Relaxed structures from a DFT study of SiC (P63mc); 4H polytype, in tension along [10-11]

They can include metastable forms, forms that only their symmetry keeps from distorting, and reference structures, such as a clean host or a free molecule. Many lattices were held, and may come from another functional.

The crystal (SiC), relaxed in r2SCAN with its tensile strain held at 1% and its other strains free:
{"group": "Cm", "cell": {"a": 5.337, "b": 3.074, "c": 10.138, "beta": 90.64}, "sites": [["C", "2a", 0.1666, 0.5, 0.9378], ["C", "2a", 0.3328, 0, 0.4378], ["C", "2a", 0.4998, 0.5, 0.6872], ["C", "2a", 0.4998, 0.5, 0.1872], ["Si", "2a", 0.0002, 0, 0.5], ["Si", "2a", 0.0004, 0, 0], ["Si", "2a", 0.1671, 0.5, 0.75], ["Si", "2a", 0.3334, 0, 0.25]]}

The crystal (SiC), relaxed in r2SCAN with its tensile strain held at 2.5% and its other strains free:
{"group": "Cm", "cell": {"a": 5.348, "b": 3.071, "c": 10.236, "beta": 91.6}, "sites": [["C", "2a", 0.1661, 0.5, 0.9376], ["C", "2a", 0.3323, 0, 0.4376], ["C", "2a", 0.4993, 0.5, 0.687], ["C", "2a", 0.4997, 0.5, 0.187], ["Si", "2a", 0.0005, 0, 0.0002], ["Si", "2a", 0.0007, 0, 0.5002], ["Si", "2a", 0.1675, 0.5, 0.7502], ["Si", "2a", 0.3339, 0, 0.2502]]}

The crystal (SiC), relaxed in r2SCAN with its tensile strain held at 5% and its other strains free:
{"group": "Cm", "cell": {"a": 5.369, "b": 3.067, "c": 10.403, "beta": 93.15}, "sites": [["C", "2a", 0.1654, 0.5, 0.9375], ["C", "2a", 0.3318, 0, 0.4373], ["C", "2a", 0.4986, 0.5, 0.6868], ["C", "2a", 0.4995, 0.5, 0.1868], ["Si", "2a", 0.001, 0, 0.0004], ["Si", "2a", 0.0014, 0, 0.5004], ["Si", "2a", 0.1678, 0.5, 0.7504], ["Si", "2a", 0.3347, 0, 0.2503]]}

The crystal (SiC), relaxed in r2SCAN with its tensile strain held at 7.5% and its other strains free:
{"group": "Cm", "cell": {"a": 5.387, "b": 3.064, "c": 10.574, "beta": 94.66}, "sites": [["C", "2a", 0.1637, 0.5, 0.9374], ["C", "2a", 0.3324, 0, 0.4371], ["C", "2a", 0.4977, 0.5, 0.6867], ["C", "2a", 0.4994, 0.5, 0.1867], ["Si", "2a", 0.0006, 0, 0.0006], ["Si", "2a", 0.0029, 0, 0.5005], ["Si", "2a", 0.1675, 0.5, 0.7506], ["Si", "2a", 0.3358, 0, 0.2503]]}

The crystal (SiC), relaxed in r2SCAN with its tensile strain held at 10% and its other strains free:
{"group": "Cm", "cell": {"a": 5.405, "b": 3.064, "c": 10.751, "beta": 96.1}, "sites": [["C", "2a", 0.0001, 0, 0.1868], ["C", "2a", 0.1611, 0.5, 0.9374], ["C", "2a", 0.3339, 0, 0.437], ["C", "2a", 0.4965, 0.5, 0.6868], ["Si", "2a", 0.0046, 0, 0.5006], ["Si", "2a", 0.1663, 0.5, 0.7506], ["Si", "2a", 0.3379, 0, 0.2503], ["Si", "2a", 0.4996, 0.5, 0.0005]]}

The crystal (SiC), relaxed in r2SCAN with its tensile strain held at 12.5% and its other strains free:
{"group": "Cm", "cell": {"a": 5.422, "b": 3.063, "c": 10.93, "beta": 97.51}, "sites": [["C", "2a", 0.0003, 0, 0.187], ["C", "2a", 0.1584, 0.5, 0.9377], ["C", "2a", 0.3358, 0, 0.437], ["C", "2a", 0.4954, 0.5, 0.6869], ["Si", "2a", 0.0068, 0, 0.5004], ["Si", "2a", 0.1654, 0.5, 0.7506], ["Si", "2a", 0.3395, 0, 0.25], ["Si", "2a", 0.4984, 0.5, 0.0004]]}

The crystal (SiC), relaxed in r2SCAN with its tensile strain held at 15% and its other strains free:
{"group": "Cm", "cell": {"a": 5.437, "b": 3.063, "c": 11.117, "beta": 98.85}, "sites": [["C", "2a", 0.0008, 0, 0.1873], ["C", "2a", 0.1551, 0.5, 0.9382], ["C", "2a", 0.3385, 0, 0.4373], ["C", "2a", 0.4939, 0.5, 0.6873], ["Si", "2a", 0.0096, 0, 0.5], ["Si", "2a", 0.1637, 0.5, 0.7504], ["Si", "2a", 0.3417, 0, 0.2496], ["Si", "2a", 0.4968, 0.5, 0]]}

The crystal (SiC), relaxed in r2SCAN with its tensile strain held at 17.5% and its other strains free:
{"group": "Cm", "cell": {"a": 5.448, "b": 3.064, "c": 11.316, "beta": 100.08}, "sites": [["C", "2a", 0.0077, 0, 0.312], ["C", "2a", 0.1586, 0.5, 0.5625], ["C", "2a", 0.3486, 0, 0.0609], ["C", "2a", 0.4989, 0.5, 0.812], ["Si", "2a", 0.0051, 0, 0.0004], ["Si", "2a", 0.1562, 0.5, 0.7513], ["Si", "2a", 0.3378, 0, 0.2501], ["Si", "2a", 0.4872, 0.5, 0.5008]]}

The crystal (SiC), relaxed in r2SCAN with its tensile strain held at 20% and its other strains free:
{"group": "Cm", "cell": {"a": 5.45, "b": 3.065, "c": 11.534, "beta": 101.14}, "sites": [["C", "2a", 0.01, 0, 0.3107], ["C", "2a", 0.1552, 0.5, 0.5619], ["C", "2a", 0.3527, 0, 0.0593], ["C", "2a", 0.4987, 0.5, 0.8108], ["Si", "2a", 0.0074, 0, 0.0012], ["Si", "2a", 0.1541, 0.5, 0.7526], ["Si", "2a", 0.339, 0, 0.251], ["Si", "2a", 0.4829, 0.5, 0.5025]]}

The crystal (SiC), relaxed in r2SCAN with its tensile strain held at 22.5% and its other strains free:
{"group": "Cm", "cell": {"a": 5.407, "b": 3.066, "c": 11.89, "beta": 100.89}, "sites": [["C", "2a", 0.0149, 0, 0.3038], ["C", "2a", 0.1511, 0.5, 0.5604], ["C", "2a", 0.3568, 0, 0.0519], ["C", "2a", 0.4988, 0.5, 0.8073], ["Si", "2a", 0.0115, 0, 0.0032], ["Si", "2a", 0.1536, 0.5, 0.7575], ["Si", "2a", 0.339, 0, 0.2551], ["Si", "2a", 0.4743, 0.5, 0.5108]]}

The crystal (SiC), relaxed in r2SCAN with its tensile strain held at 21.25% and its other strains free:
{"group": "Cm", "cell": {"a": 5.433, "b": 3.066, "c": 11.694, "beta": 101.19}, "sites": [["C", "2a", 0.0119, 0, 0.308], ["C", "2a", 0.154, 0.5, 0.5612], ["C", "2a", 0.3543, 0, 0.0565], ["C", "2a", 0.4994, 0.5, 0.8094], ["Si", "2a", 0.0088, 0, 0.002], ["Si", "2a", 0.1543, 0.5, 0.7545], ["Si", "2a", 0.3381, 0, 0.2527], ["Si", "2a", 0.4792, 0.5, 0.5056]]}

The crystal (SiC), relaxed in r2SCAN with its tensile strain held at 20.62% and its other strains free:
{"group": "Cm", "cell": {"a": 5.445, "b": 3.065, "c": 11.603, "beta": 101.26}, "sites": [["C", "2a", 0.0107, 0, 0.3097], ["C", "2a", 0.155, 0.5, 0.5619], ["C", "2a", 0.3534, 0, 0.0582], ["C", "2a", 0.4989, 0.5, 0.8103], ["Si", "2a", 0.0079, 0, 0.0014], ["Si", "2a", 0.1541, 0.5, 0.7535], ["Si", "2a", 0.3385, 0, 0.2514], ["Si", "2a", 0.4815, 0.5, 0.5034]]}

The crystal (SiC), relaxed in r2SCAN with its tensile strain held at 19.12% and its other strains free:
{"group": "Cm", "cell": {"a": 5.445, "b": 3.064, "c": 11.469, "beta": 100.65}, "sites": [["C", "2a", 0.0008, 0, 0.1888], ["C", "2a", 0.1496, 0.5, 0.9406], ["C", "2a", 0.3426, 0, 0.4379], ["C", "2a", 0.4909, 0.5, 0.6893], ["Si", "2a", 0.0152, 0, 0.4976], ["Si", "2a", 0.1623, 0.5, 0.7491], ["Si", "2a", 0.3446, 0, 0.2476], ["Si", "2a", 0.494, 0.5, 0.999]]}

The crystal (SiC), relaxed in PBEsol with its tensile strain held at 1% and its other strains free:
{"group": "Cm", "cell": {"a": 5.342, "b": 3.076, "c": 10.145, "beta": 90.66}, "sites": [["C", "2a", 0.1666, 0.5, 0.9378], ["C", "2a", 0.3326, 0, 0.4378], ["C", "2a", 0.4997, 0.5, 0.6872], ["C", "2a", 0.4998, 0.5, 0.1872], ["Si", "2a", 0.0002, 0, 0.5], ["Si", "2a", 0.0004, 0, 0], ["Si", "2a", 0.1672, 0.5, 0.7501], ["Si", "2a", 0.3335, 0, 0.2501]]}

The crystal (SiC), relaxed in PBEsol with its tensile strain held at 2.5% and its other strains free:
{"group": "Cm", "cell": {"a": 5.353, "b": 3.073, "c": 10.242, "beta": 91.64}, "sites": [["C", "2a", 0.1661, 0.5, 0.9376], ["C", "2a", 0.3321, 0, 0.4375], ["C", "2a", 0.4992, 0.5, 0.687], ["C", "2a", 0.4996, 0.5, 0.187], ["Si", "2a", 0.0006, 0, 0.0002], ["Si", "2a", 0.0008, 0, 0.5002], ["Si", "2a", 0.1676, 0.5, 0.7503], ["Si", "2a", 0.334, 0, 0.2502]]}

The crystal (SiC), relaxed in PBEsol with its tensile strain held at 5% and its other strains free:
{"group": "Cm", "cell": {"a": 5.371, "b": 3.068, "c": 10.405, "beta": 93.24}, "sites": [["C", "2a", 0.1652, 0.5, 0.9373], ["C", "2a", 0.3313, 0, 0.4372], ["C", "2a", 0.4982, 0.5, 0.6867], ["C", "2a", 0.4994, 0.5, 0.1867], ["Si", "2a", 0.0012, 0, 0.0006], ["Si", "2a", 0.0016, 0, 0.5005], ["Si", "2a", 0.168, 0.5, 0.7505], ["Si", "2a", 0.335, 0, 0.2505]]}

The crystal (SiC), relaxed in PBEsol with its tensile strain held at 7.5% and its other strains free:
{"group": "Cm", "cell": {"a": 5.388, "b": 3.065, "c": 10.573, "beta": 94.79}, "sites": [["C", "2a", 0.1632, 0.5, 0.9371], ["C", "2a", 0.332, 0, 0.4369], ["C", "2a", 0.4972, 0.5, 0.6865], ["C", "2a", 0.4994, 0.5, 0.1866], ["Si", "2a", 0.0008, 0, 0.0008], ["Si", "2a", 0.0034, 0, 0.5008], ["Si", "2a", 0.1678, 0.5, 0.7507], ["Si", "2a", 0.3363, 0, 0.2506]]}

The crystal (SiC), relaxed in PBEsol with its tensile strain held at 10% and its other strains free:
{"group": "Cm", "cell": {"a": 5.404, "b": 3.063, "c": 10.744, "beta": 96.32}, "sites": [["C", "2a", 0.1605, 0.5, 0.9372], ["C", "2a", 0.3335, 0, 0.4367], ["C", "2a", 0.4958, 0.5, 0.6864], ["C", "2a", 0.4996, 0.5, 0.1865], ["Si", "2a", 0.0056, 0, 0.5008], ["Si", "2a", 0.1669, 0.5, 0.751], ["Si", "2a", 0.3382, 0, 0.2506], ["Si", "2a", 0.4998, 0.5, 0.0008]]}

The crystal (SiC), relaxed in PBEsol with its tensile strain held at 12.5% and its other strains free:
{"group": "Cm", "cell": {"a": 5.42, "b": 3.062, "c": 10.919, "beta": 97.79}, "sites": [["C", "2a", 0.1571, 0.5, 0.9372], ["C", "2a", 0.3358, 0, 0.4366], ["C", "2a", 0.4945, 0.5, 0.6865], ["C", "2a", 0.4999, 0.5, 0.1866], ["Si", "2a", 0.0083, 0, 0.5008], ["Si", "2a", 0.1659, 0.5, 0.7511], ["Si", "2a", 0.3402, 0, 0.2504], ["Si", "2a", 0.4983, 0.5, 0.0008]]}

The crystal (SiC), relaxed in PBEsol with its tensile strain held at 15% and its other strains free:
{"group": "Cm", "cell": {"a": 5.435, "b": 3.063, "c": 11.096, "beta": 99.25}, "sites": [["C", "2a", 0.0004, 0, 0.1867], ["C", "2a", 0.1535, 0.5, 0.9378], ["C", "2a", 0.3386, 0, 0.4366], ["C", "2a", 0.4928, 0.5, 0.6865], ["Si", "2a", 0.0112, 0, 0.5005], ["Si", "2a", 0.164, 0.5, 0.7513], ["Si", "2a", 0.3427, 0, 0.2501], ["Si", "2a", 0.4968, 0.5, 0.0003]]}

The crystal (SiC), relaxed in PBEsol with its tensile strain held at 17.5% and its other strains free:
{"group": "Cm", "cell": {"a": 5.445, "b": 3.063, "c": 11.28, "beta": 100.65}, "sites": [["C", "2a", 0.001, 0, 0.1873], ["C", "2a", 0.1485, 0.5, 0.938], ["C", "2a", 0.3428, 0, 0.4365], ["C", "2a", 0.4908, 0.5, 0.687], ["Si", "2a", 0.0155, 0, 0.5003], ["Si", "2a", 0.1618, 0.5, 0.7509], ["Si", "2a", 0.3455, 0, 0.2495], ["Si", "2a", 0.494, 0.5, 0.0004]]}

The crystal (SiC), relaxed in PBEsol with its tensile strain held at 20% and its other strains free:
{"group": "Cm", "cell": {"a": 5.446, "b": 3.064, "c": 11.483, "beta": 101.91}, "sites": [["C", "2a", 0.013, 0, 0.3117], ["C", "2a", 0.1522, 0.5, 0.5633], ["C", "2a", 0.3572, 0, 0.0603], ["C", "2a", 0.4984, 0.5, 0.812], ["Si", "2a", 0.0095, 0, 0.0001], ["Si", "2a", 0.1515, 0.5, 0.7515], ["Si", "2a", 0.3403, 0, 0.2497], ["Si", "2a", 0.478, 0.5, 0.5013]]}

The crystal (SiC), relaxed in PBEsol with its tensile strain held at 21.88% and its other strains free:
{"group": "Cm", "cell": {"a": 5.447, "b": 3.064, "c": 11.628, "beta": 102.94}, "sites": [["C", "2a", 0.0023, 0, 0.1887], ["C", "2a", 0.1375, 0.5, 0.9408], ["C", "2a", 0.3532, 0, 0.4368], ["C", "2a", 0.4831, 0.5, 0.6893], ["Si", "2a", 0.0287, 0, 0.4974], ["Si", "2a", 0.1571, 0.5, 0.7496], ["Si", "2a", 0.3511, 0, 0.2478], ["Si", "2a", 0.4871, 0.5, 0.9995]]}

The crystal (SiC), relaxed in PBEsol with its tensile strain held at 21.25% and its other strains free:
{"group": "Cm", "cell": {"a": 5.444, "b": 3.064, "c": 11.59, "beta": 102.49}, "sites": [["C", "2a", 0.0164, 0, 0.3104], ["C", "2a", 0.1488, 0.5, 0.5635], ["C", "2a", 0.3601, 0, 0.059], ["C", "2a", 0.4979, 0.5, 0.8115], ["Si", "2a", 0.0113, 0, 0.0002], ["Si", "2a", 0.1498, 0.5, 0.7523], ["Si", "2a", 0.3422, 0, 0.2501], ["Si", "2a", 0.4734, 0.5, 0.5029]]}

The crystal (SiC), relaxed in RPBE with its tensile strain held at 1% and its other strains free:
{"group": "Cm", "cell": {"a": 5.39, "b": 3.105, "c": 10.238, "beta": 90.65}, "sites": [["C", "2a", 0.1667, 0.5, 0.9378], ["C", "2a", 0.3327, 0, 0.4378], ["C", "2a", 0.4998, 0.5, 0.6872], ["C", "2a", 0.4998, 0.5, 0.1872], ["Si", "2a", 0.0001, 0, 0.5], ["Si", "2a", 0.0004, 0, 0], ["Si", "2a", 0.1671, 0.5, 0.75], ["Si", "2a", 0.3335, 0, 0.25]]}

The crystal (SiC), relaxed in RPBE with its tensile strain held at 2.5% and its other strains free:
{"group": "Cm", "cell": {"a": 5.402, "b": 3.102, "c": 10.337, "beta": 91.59}, "sites": [["C", "2a", 0.1662, 0.5, 0.9376], ["C", "2a", 0.3322, 0, 0.4376], ["C", "2a", 0.4993, 0.5, 0.687], ["C", "2a", 0.4997, 0.5, 0.187], ["Si", "2a", 0.0006, 0, 0.0002], ["Si", "2a", 0.0007, 0, 0.5002], ["Si", "2a", 0.1674, 0.5, 0.7502], ["Si", "2a", 0.3339, 0, 0.2502]]}

The crystal (SiC), relaxed in RPBE with its tensile strain held at 5% and its other strains free:
{"group": "Cm", "cell": {"a": 5.422, "b": 3.097, "c": 10.507, "beta": 93.14}, "sites": [["C", "2a", 0.1655, 0.5, 0.9374], ["C", "2a", 0.3316, 0, 0.4373], ["C", "2a", 0.4985, 0.5, 0.6868], ["C", "2a", 0.4996, 0.5, 0.1868], ["Si", "2a", 0.0011, 0, 0.0005], ["Si", "2a", 0.0013, 0, 0.5004], ["Si", "2a", 0.1677, 0.5, 0.7504], ["Si", "2a", 0.3348, 0, 0.2504]]}

The crystal (SiC), relaxed in RPBE with its tensile strain held at 7.5% and its other strains free:
{"group": "Cm", "cell": {"a": 5.441, "b": 3.095, "c": 10.68, "beta": 94.64}, "sites": [["C", "2a", 0.1637, 0.5, 0.9373], ["C", "2a", 0.3322, 0, 0.4371], ["C", "2a", 0.4977, 0.5, 0.6867], ["C", "2a", 0.4995, 0.5, 0.1868], ["Si", "2a", 0.0006, 0, 0.0006], ["Si", "2a", 0.0028, 0, 0.5006], ["Si", "2a", 0.1675, 0.5, 0.7506], ["Si", "2a", 0.336, 0, 0.2504]]}

The crystal (SiC), relaxed in RPBE with its tensile strain held at 10% and its other strains free:
{"group": "Cm", "cell": {"a": 5.459, "b": 3.093, "c": 10.857, "beta": 96.1}, "sites": [["C", "2a", 0.1614, 0.5, 0.9375], ["C", "2a", 0.3335, 0, 0.4371], ["C", "2a", 0.4966, 0.5, 0.6867], ["C", "2a", 0.4999, 0.5, 0.1867], ["Si", "2a", 0.0044, 0, 0.5005], ["Si", "2a", 0.1666, 0.5, 0.7507], ["Si", "2a", 0.3376, 0, 0.2503], ["Si", "2a", 0.4999, 0.5, 0.0005]]}

The crystal (SiC), relaxed in RPBE with its tensile strain held at 12.5% and its other strains free:
{"group": "Cm", "cell": {"a": 5.475, "b": 3.093, "c": 11.04, "beta": 97.5}, "sites": [["C", "2a", 0.0001, 0, 0.187], ["C", "2a", 0.1584, 0.5, 0.9377], ["C", "2a", 0.3357, 0, 0.437], ["C", "2a", 0.4955, 0.5, 0.6868], ["Si", "2a", 0.0069, 0, 0.5004], ["Si", "2a", 0.1656, 0.5, 0.7507], ["Si", "2a", 0.3395, 0, 0.25], ["Si", "2a", 0.4985, 0.5, 0.0004]]}

The crystal (SiC), relaxed in RPBE with its tensile strain held at 15% and its other strains free:
{"group": "Cm", "cell": {"a": 5.49, "b": 3.093, "c": 11.23, "beta": 98.83}, "sites": [["C", "2a", 0.0005, 0, 0.1874], ["C", "2a", 0.1551, 0.5, 0.9382], ["C", "2a", 0.3382, 0, 0.4371], ["C", "2a", 0.4941, 0.5, 0.6872], ["Si", "2a", 0.0095, 0, 0.5], ["Si", "2a", 0.1641, 0.5, 0.7505], ["Si", "2a", 0.3415, 0, 0.2495], ["Si", "2a", 0.4969, 0.5, 0.0001]]}

The crystal (SiC), relaxed in RPBE with its tensile strain held at 17.5% and its other strains free:
{"group": "Cm", "cell": {"a": 5.5, "b": 3.094, "c": 11.429, "beta": 100.07}, "sites": [["C", "2a", 0.0074, 0, 0.3121], ["C", "2a", 0.1585, 0.5, 0.5627], ["C", "2a", 0.3491, 0, 0.0612], ["C", "2a", 0.4989, 0.5, 0.812], ["Si", "2a", 0.0054, 0, 0.0003], ["Si", "2a", 0.1561, 0.5, 0.7512], ["Si", "2a", 0.3376, 0, 0.25], ["Si", "2a", 0.4871, 0.5, 0.5005]]}

The crystal (SiC), relaxed in RPBE with its tensile strain held at 20% and its other strains free:
{"group": "Cm", "cell": {"a": 5.493, "b": 3.094, "c": 11.676, "beta": 100.89}, "sites": [["C", "2a", 0.0099, 0, 0.31], ["C", "2a", 0.1563, 0.5, 0.5618], ["C", "2a", 0.3524, 0, 0.0585], ["C", "2a", 0.4993, 0.5, 0.8105], ["Si", "2a", 0.0073, 0, 0.0013], ["Si", "2a", 0.1548, 0.5, 0.753], ["Si", "2a", 0.3374, 0, 0.2515], ["Si", "2a", 0.4825, 0.5, 0.5033]]}

The crystal (SiC), relaxed in RPBE with its tensile strain held at 22.5% and its other strains free:
{"group": "Cm", "cell": {"a": 5.454, "b": 3.098, "c": 12.037, "beta": 100.58}, "sites": [["C", "2a", 0.0004, 0, 0.1935], ["C", "2a", 0.1421, 0.5, 0.9493], ["C", "2a", 0.3502, 0, 0.4396], ["C", "2a", 0.4857, 0.5, 0.6968], ["Si", "2a", 0.0272, 0, 0.4881], ["Si", "2a", 0.1618, 0.5, 0.7442], ["Si", "2a", 0.3454, 0, 0.2418], ["Si", "2a", 0.4872, 0.5, 0.9967]]}

The crystal (SiC), relaxed in RPBE with its tensile strain held at 18.5% and its other strains free:
{"group": "Cm", "cell": {"a": 5.497, "b": 3.094, "c": 11.528, "beta": 100.39}, "sites": [["C", "2a", 0.0082, 0, 0.3113], ["C", "2a", 0.1581, 0.5, 0.5623], ["C", "2a", 0.35, 0, 0.06], ["C", "2a", 0.4992, 0.5, 0.8115], ["Si", "2a", 0.0058, 0, 0.0007], ["Si", "2a", 0.1558, 0.5, 0.752], ["Si", "2a", 0.3372, 0, 0.2505], ["Si", "2a", 0.4856, 0.5, 0.5017]]}
